Relaxed structures from a DFT study of the Os vacancy on Os/Si-terminated CsCl-type OsSi(110)

They can include metastable forms and reference structures, such as a clean host or a free molecule. Learned potentials proposed many of the starting structures, and made any amorphous part.

A slab (Os39Si40), relaxed in r2SCAN with the first 32 atoms held:
79
Lattice="5.8718 -8.304 0 5.8718 8.304 0 0 0 23" pbc="T T F"
Si 4.404 -6.228 6.5
Os 2.936 -4.152 6.5
Os 5.872 -4.152 6.5
Si 1.468 -2.076 6.5
Si 4.404 -2.076 6.5
Si 7.34 -2.076 6.5
Os 0 0 6.5
Os 2.936 0 6.5
Os 5.872 0 6.5
Os 8.808 0 6.5
Si 1.468 2.076 6.5
Si 4.404 2.076 6.5
Si 7.34 2.076 6.5
Os 2.936 4.152 6.5
Os 5.872 4.152 6.5
Si 4.404 6.228 6.5
Os 5.872 -6.228 8.576
Si 4.404 -4.152 8.576
Si 7.34 -4.152 8.576
Os 2.936 -2.076 8.576
Os 5.872 -2.076 8.576
Os 8.808 -2.076 8.576
Si 1.468 0 8.576
Si 4.404 0 8.576
Si 7.34 0 8.576
Si 10.276 0 8.576
Os 2.936 2.076 8.576
Os 5.872 2.076 8.576
Os 8.808 2.076 8.576
Si 4.404 4.152 8.576
Si 7.34 4.152 8.576
Os 5.872 6.228 8.576
Os 2.936 -4.152 10.63
Os 5.872 -4.181 10.646
Si 4.405 -2.083 10.646
Si 7.338 -2.083 10.646
Os 0 0 10.592
Os 2.946 0 10.635
Os 5.872 0 10.633
Os 8.798 0 10.635
Si 4.405 2.083 10.646
Si 7.338 2.083 10.646
Os 2.936 4.152 10.63
Os 5.872 4.181 10.646
Si 1.469 -2.052 10.66
Si 10.274 -2.052 10.66
Si 1.469 2.052 10.66
Si 10.274 2.052 10.66
Os 5.872 -6.314 12.713
Os 2.936 -2.068 12.668
Os 5.872 -2.095 12.675
Os 8.807 -2.068 12.669
Si 4.397 0 12.74
Si 7.346 0 12.74
Os 2.936 2.068 12.669
Os 5.872 2.095 12.675
Os 8.807 2.069 12.668
Os 5.872 6.314 12.713
Si 4.399 -4.15 12.767
Si 7.344 -4.15 12.767
Si 4.399 4.15 12.767
Si 7.344 4.15 12.767
Si 1.406 0 12.928
Si 10.337 0 12.925
Os 2.936 -4.151 14.703
Os 5.872 -4.241 14.707
Os 2.996 0 14.728
Os 5.872 0 14.685
Os 8.749 0.001 14.727
Os 2.936 4.152 14.703
Os 5.872 4.24 14.707
Si 1.563 -2.05 14.801
Si 10.18 -2.052 14.801
Si 1.564 2.051 14.801
Si 10.179 2.052 14.801
Si 4.482 -2.132 14.894
Si 7.262 -2.131 14.893
Si 4.481 2.132 14.893
Si 7.263 2.131 14.894

A slab (Os39Si40), relaxed in r2SCAN with the first 32 atoms held:
79
Lattice="5.8718 -8.304 0 5.8718 8.304 0 0 0 23" pbc="T T F"
Si 4.404 -6.228 6.5
Os 2.936 -4.152 6.5
Os 5.872 -4.152 6.5
Si 1.468 -2.076 6.5
Si 4.404 -2.076 6.5
Si 7.34 -2.076 6.5
Os 0 0 6.5
Os 2.936 0 6.5
Os 5.872 0 6.5
Os 8.808 0 6.5
Si 1.468 2.076 6.5
Si 4.404 2.076 6.5
Si 7.34 2.076 6.5
Os 2.936 4.152 6.5
Os 5.872 4.152 6.5
Si 4.404 6.228 6.5
Os 5.872 -6.228 8.576
Si 4.404 -4.152 8.576
Si 7.34 -4.152 8.576
Os 2.936 -2.076 8.576
Os 5.872 -2.076 8.576
Os 8.808 -2.076 8.576
Si 1.468 0 8.576
Si 4.404 0 8.576
Si 7.34 0 8.576
Si 10.276 0 8.576
Os 2.936 2.076 8.576
Os 5.872 2.076 8.576
Os 8.808 2.076 8.576
Si 4.404 4.152 8.576
Si 7.34 4.152 8.576
Os 5.872 6.228 8.576
Os 5.904 -4.171 10.55
Os 0.032 0.019 10.55
Si 7.302 -2.092 10.646
Os 2.955 -0.023 10.634
Os 8.766 0.008 10.592
Si 1.515 2.076 10.608
Si 4.397 2.076 10.65
Os 8.766 4.144 10.592
Os 2.955 4.174 10.634
Si 7.302 6.244 10.646
Si 4.41 -2.156 10.697
Si 10.281 -1.996 10.697
Os 5.859 -0.04 10.674
Si 7.375 2.076 10.684
Si 10.232 2.076 10.684
Os 5.859 4.192 10.675
Os 5.93 -6.228 12.543
Os 2.857 -2.086 12.671
Os 8.729 -2.066 12.671
Si 4.393 -0.014 12.723
Os 2.962 2.076 12.671
Os 5.908 2.076 12.66
Si 4.392 4.166 12.723
Si 7.37 -4.15 12.792
Os 5.798 -2.271 12.764
Si 1.498 -0.002 12.792
Si 7.404 0.031 12.767
Os 8.875 2.076 12.767
Si 7.404 4.121 12.767
Os 5.798 6.422 12.765
Si 4.753 -4.292 13.534
Si 10.624 0.14 13.533
Os 5.813 -0.062 14.658
Os 2.954 0.024 14.707
Os 2.953 4.127 14.707
Os 5.813 4.213 14.658
Si 1.522 -2.053 14.803
Si 4.236 -2.093 14.808
Si 7.394 -2.099 14.804
Si 10.107 -2.06 14.809
Si 7.335 -6.229 14.909
Os 8.707 0.031 14.855
Si 4.415 2.076 14.939
Si 7.047 2.076 14.881
Os 8.706 4.12 14.855
Os 4.912 -6.228 14.969
Si 8.935 2.076 16.345
